Relaxed structures: P-3m1 Cs2PtC2(10-10) on Fm-3m SrS(100)

5 cells of Cs2PtC2(10-10) on 8 of SrS(100), with [2-423] along [001]; the film is strained by +3.7% and −4.4% in the plane and +1.3% along its normal. The learned potential PET-MAD placed the film on the substrate, for up to three pairs of terminations. DFT then relaxed up to 6 Å on each side of the interface, with the rest of the substrate held and the rest of the film rigid, and the same atoms of each slab alone.

The interface (50 C, 50 Cs, 25 Pt, 48 S and 48 Sr atoms), relaxed in r2SCAN+rVV10:
221
Lattice="8.5205 8.5205 0 -8.5205 8.5205 0 0 0 56" pbc="T T F"
S 0.004 0.003 7.173
Sr -2.126 2.133 7.219
Sr 2.134 2.133 7.219
S -4.257 4.264 7.173
S 0.004 4.264 7.173
S 4.264 4.264 7.173
Sr -6.387 6.393 7.219
Sr -2.126 6.393 7.219
Sr 2.134 6.393 7.219
Sr 6.394 6.393 7.219
S -4.257 8.524 7.173
S 0.004 8.524 7.173
S 4.264 8.524 7.173
Sr -2.126 10.653 7.219
Sr 2.134 10.653 7.219
S 0.004 12.784 7.173
Sr 0.005 0.004 10.16
S -2.127 2.134 10.176
S 2.133 2.134 10.176
Sr -4.255 4.264 10.16
Sr 0.005 4.264 10.16
Sr 4.265 4.264 10.16
S -6.387 6.395 10.176
S -2.127 6.395 10.176
S 2.133 6.395 10.176
S 6.393 6.395 10.176
Sr -4.255 8.524 10.16
Sr 0.005 8.524 10.16
Sr 4.265 8.524 10.16
S -2.127 10.655 10.176
S 2.133 10.655 10.176
Sr 0.005 12.785 10.16
S 0 0 13.182
Sr -2.13 2.13 13.182
Sr 2.13 2.13 13.182
S -4.26 4.26 13.182
S 0 4.26 13.182
S 4.26 4.26 13.182
Sr -6.39 6.39 13.182
Sr -2.13 6.39 13.182
Sr 2.13 6.39 13.182
Sr 6.39 6.39 13.182
S -4.26 8.521 13.182
S 0 8.521 13.182
S 4.26 8.521 13.182
Sr -2.13 10.651 13.182
Sr 2.13 10.651 13.182
S 0 12.781 13.182
Sr 0 0 16.195
S -2.13 2.13 16.195
S 2.13 2.13 16.195
Sr -4.26 4.26 16.195
Sr 0 4.26 16.195
Sr 4.26 4.26 16.195
S -6.39 6.39 16.195
S -2.13 6.39 16.195
S 2.13 6.39 16.195
S 6.39 6.39 16.195
Sr -4.26 8.521 16.195
Sr 0 8.521 16.195
Sr 4.26 8.521 16.195
S -2.13 10.651 16.195
S 2.13 10.651 16.195
Sr 0 12.781 16.195
Sr -2.114 2.139 19.224
S -4.265 4.264 19.196
S 0.016 4.264 19.22
Sr -2.129 6.38 19.209
Sr 2.15 6.383 19.211
Sr 6.387 6.397 19.232
S -4.267 8.503 19.221
S 0.004 8.513 19.171
S 4.266 8.534 19.202
S 8.514 8.521 19.245
Sr -6.391 10.639 19.235
Sr -2.147 10.637 19.214
Sr 2.128 10.659 19.193
S -4.255 12.773 19.224
S -0.019 12.775 19.202
Sr 2.11 14.914 19.225
Sr 0.025 8.506 22.071
Sr 4.252 8.578 22.15
Sr -0.047 12.739 22.149
Sr 4.24 12.789 22.134
S -2.124 2.173 22.23
Sr 0.045 4.299 22.202
S -2.11 6.376 22.207
S 2.174 6.416 22.212
Sr -4.254 8.46 22.202
S -6.381 10.638 22.242
S -2.137 10.594 22.221
S 2.11 10.665 22.174
Sr -4.243 12.765 22.207
S 2.094 14.883 22.233
S 6.371 6.396 22.253
Sr 8.497 8.525 22.272
Cs 4.705 6.904 25.725
Cs -2.2 3.523 25.754
Cs -0.575 8.71 25.759
Cs -5.643 10.404 25.79
Cs 1.307 13.801 25.759
C 3.407 4.54 27.333
C 2.192 4.933 27.291
Pt 0.243 5.575 27.299
C -1.705 6.234 27.336
C -2.914 6.645 27.304
Pt -4.858 7.297 27.308
C -6.814 7.944 27.332
C -8.027 8.342 27.286
Pt 7.067 8.982 27.292
C 5.107 9.625 27.329
C 3.898 10.038 27.302
Pt 1.953 10.699 27.324
C 0.002 11.359 27.345
C -1.209 11.762 27.302
Pt -3.158 12.412 27.304
Cs 0.676 2.599 29.038
Cs 2.397 7.703 29.011
Cs -2.728 9.428 29.045
Cs 4.11 12.818 29.037
Cs -0.997 14.522 29.031
Cs 3.945 4.359 30.591
Cs -1.156 6.059 30.589
Cs -6.274 7.761 30.594
Cs 5.646 9.461 30.587
Cs 0.548 11.166 30.594
C 1.368 2.401 32.274
Pt -0.595 3.036 32.281
C -2.552 3.676 32.289
C -3.744 4.105 32.274
Pt 6.222 6.444 32.281
C 4.264 7.084 32.289
C 3.072 7.514 32.274
Pt 1.109 8.148 32.281
C -0.848 8.788 32.289
C -2.04 9.218 32.274
Pt -4.003 9.852 32.281
C -5.96 10.492 32.289
Pt 2.814 13.261 32.281
C 0.856 13.9 32.289
C -0.336 14.33 32.274
Cs 1.656 5.135 33.957
Cs -3.456 6.839 33.957
Cs 8.472 8.544 33.957
Cs 3.36 10.248 33.957
Cs -1.752 11.952 33.957
Cs -1.981 3.498 35.548
Cs 4.835 6.906 35.548
Cs -0.277 8.61 35.548
Cs -5.389 10.315 35.548
Cs 1.427 13.723 35.548
C 3.412 4.528 37.233
C 2.22 4.957 37.218
Pt 0.257 5.592 37.226
C -1.7 6.232 37.233
C -2.892 6.661 37.218
Pt -4.855 7.296 37.226
C -6.812 7.936 37.233
C -8.005 8.366 37.218
Pt 7.074 9 37.226
C 5.116 9.64 37.233
C 3.924 10.07 37.218
Pt 1.962 10.704 37.226
C 0.004 11.344 37.233
C -1.188 11.774 37.218
Pt -3.151 12.409 37.226
Cs 0.804 2.579 38.901
Cs 2.508 7.692 38.901
Cs -2.604 9.396 38.901
Cs 4.212 12.804 38.901
Cs -0.9 14.508 38.901
Cs 3.983 4.35 40.492
Cs -1.129 6.054 40.492
Cs -6.241 7.758 40.492
Cs 5.687 9.462 40.492
Cs 0.575 11.166 40.492
C 1.368 2.401 42.163
Pt -0.595 3.036 42.17
C -2.552 3.676 42.178
C -3.744 4.105 42.163
Pt 6.222 6.444 42.17
C 4.264 7.084 42.178
C 3.072 7.514 42.163
Pt 1.109 8.148 42.17
C -0.848 8.788 42.178
C -2.04 9.218 42.163
Pt -4.003 9.852 42.17
C -5.96 10.492 42.178
Pt 2.814 13.261 42.17
C 0.856 13.9 42.178
C -0.336 14.33 42.163
Cs 1.656 5.135 43.846
Cs -3.456 6.839 43.846
Cs 8.472 8.544 43.846
Cs 3.36 10.248 43.846
Cs -1.752 11.952 43.846
Cs -1.895 3.479 45.397
Cs 4.921 6.887 45.397
Cs -0.191 8.591 45.397
Cs -5.303 10.295 45.397
Cs 1.513 13.704 45.397
C 3.424 4.541 47.111
C 2.213 4.944 47.079
Pt 0.257 5.591 47.115
C -1.689 6.245 47.111
C -2.899 6.648 47.079
Pt -4.856 7.295 47.115
C -6.801 7.949 47.111
C -8.011 8.352 47.079
Pt 7.073 8.999 47.115
C 5.128 9.653 47.111
C 3.917 10.056 47.079
Pt 1.961 10.703 47.115
C 0.015 11.357 47.111
C -1.195 11.761 47.079
Pt -3.151 12.407 47.115
Cs 1.074 2.485 48.741
Cs -4.038 4.189 48.741
Cs 2.778 7.597 48.741
Cs -2.334 9.301 48.741
Cs -0.63 14.413 48.741

The strained slab of P-3m1 Cs2PtC2(10-10) alone (50 C, 50 Cs and 25 Pt atoms), relaxed in r2SCAN+rVV10:
125
Lattice="8.5205 8.5205 0 -8.5205 8.5205 0 0 0 38.4" pbc="T T F"
Cs -2.22 3.565 7.72
Cs 4.595 6.973 7.72
Cs -0.519 8.678 7.72
Cs -5.63 10.382 7.719
Cs 1.188 13.79 7.72
C 3.422 4.523 9.324
C 2.211 4.926 9.287
Pt 0.262 5.577 9.303
C -1.69 6.227 9.324
C -2.901 6.631 9.287
Pt -4.85 7.282 9.303
C -6.802 7.931 9.324
C -8.014 8.335 9.287
Pt 7.078 8.986 9.303
C 5.127 9.635 9.324
C 3.915 10.039 9.289
Pt 1.966 10.69 9.302
C 0.014 11.339 9.324
C -1.197 11.743 9.287
Pt -3.146 12.394 9.303
Cs 0.692 2.594 11.031
Cs 2.395 7.706 11.031
Cs -2.716 9.41 11.031
Cs 4.099 12.819 11.031
Cs -1.013 14.523 11.031
Cs 3.952 4.35 12.584
Cs -1.159 6.054 12.584
Cs -6.273 7.758 12.584
Cs 5.656 9.463 12.584
Cs 0.544 11.167 12.584
C 1.388 2.392 14.266
Pt -0.575 3.027 14.273
C -2.532 3.667 14.281
C -3.724 4.096 14.266
Pt 6.242 6.435 14.273
C 4.285 7.075 14.281
C 3.092 7.505 14.266
Pt 1.129 8.14 14.273
C -0.828 8.779 14.281
C -2.02 9.209 14.266
Pt -3.983 9.844 14.273
C -5.94 10.483 14.281
Pt 2.834 13.252 14.273
C 0.876 13.892 14.281
C -0.316 14.321 14.266
Cs 1.676 5.127 15.949
Cs -3.436 6.831 15.949
Cs 8.492 8.535 15.949
Cs 3.38 10.239 15.949
Cs -1.732 11.943 15.949
Cs -1.961 3.489 17.54
Cs 4.855 6.897 17.54
Cs -0.257 8.602 17.54
Cs -5.369 10.306 17.54
Cs 1.447 13.714 17.54
C 3.433 4.519 19.225
C 2.24 4.949 19.21
Pt 0.278 5.583 19.218
C -1.68 6.223 19.225
C -2.872 6.653 19.21
Pt -4.835 7.287 19.218
C -6.792 7.927 19.225
C -7.984 8.357 19.21
Pt 7.094 8.992 19.218
C 5.137 9.631 19.225
C 3.944 10.061 19.21
Pt 1.982 10.696 19.218
C 0.024 11.335 19.225
C -1.168 11.765 19.21
Pt -3.131 12.4 19.218
Cs 0.824 2.571 20.893
Cs 2.528 7.683 20.893
Cs -2.584 9.387 20.893
Cs 4.232 12.795 20.893
Cs -0.88 14.499 20.893
Cs 4.003 4.341 22.484
Cs -1.109 6.045 22.484
Cs -6.221 7.749 22.484
Cs 5.707 9.454 22.484
Cs 0.595 11.158 22.484
C 1.388 2.392 24.155
Pt -0.575 3.027 24.162
C -2.532 3.667 24.17
C -3.724 4.096 24.155
Pt 6.242 6.435 24.162
C 4.285 7.075 24.17
C 3.092 7.505 24.155
Pt 1.129 8.14 24.162
C -0.828 8.779 24.17
C -2.02 9.209 24.155
Pt -3.983 9.844 24.162
C -5.94 10.483 24.17
Pt 2.834 13.252 24.162
C 0.876 13.892 24.17
C -0.316 14.321 24.155
Cs 1.676 5.127 25.838
Cs -3.436 6.831 25.838
Cs 8.492 8.535 25.838
Cs 3.38 10.239 25.838
Cs -1.732 11.943 25.838
Cs -1.875 3.47 27.389
Cs 4.941 6.878 27.389
Cs -0.171 8.582 27.389
Cs -5.283 10.287 27.389
Cs 1.533 13.695 27.389
C 3.444 4.532 29.103
C 2.233 4.935 29.07
Pt 0.277 5.582 29.107
C -1.669 6.236 29.103
C -2.879 6.639 29.07
Pt -4.835 7.286 29.107
C -6.781 7.94 29.103
C -7.991 8.344 29.07
Pt 7.093 8.99 29.107
C 5.148 9.645 29.103
C 3.938 10.048 29.07
Pt 1.981 10.694 29.107
C 0.035 11.349 29.103
C -1.175 11.752 29.07
Pt -3.131 12.398 29.107
Cs 1.094 2.476 30.733
Cs -4.018 4.18 30.733
Cs 2.798 7.588 30.733
Cs -2.314 9.292 30.733
Cs -0.61 14.405 30.733
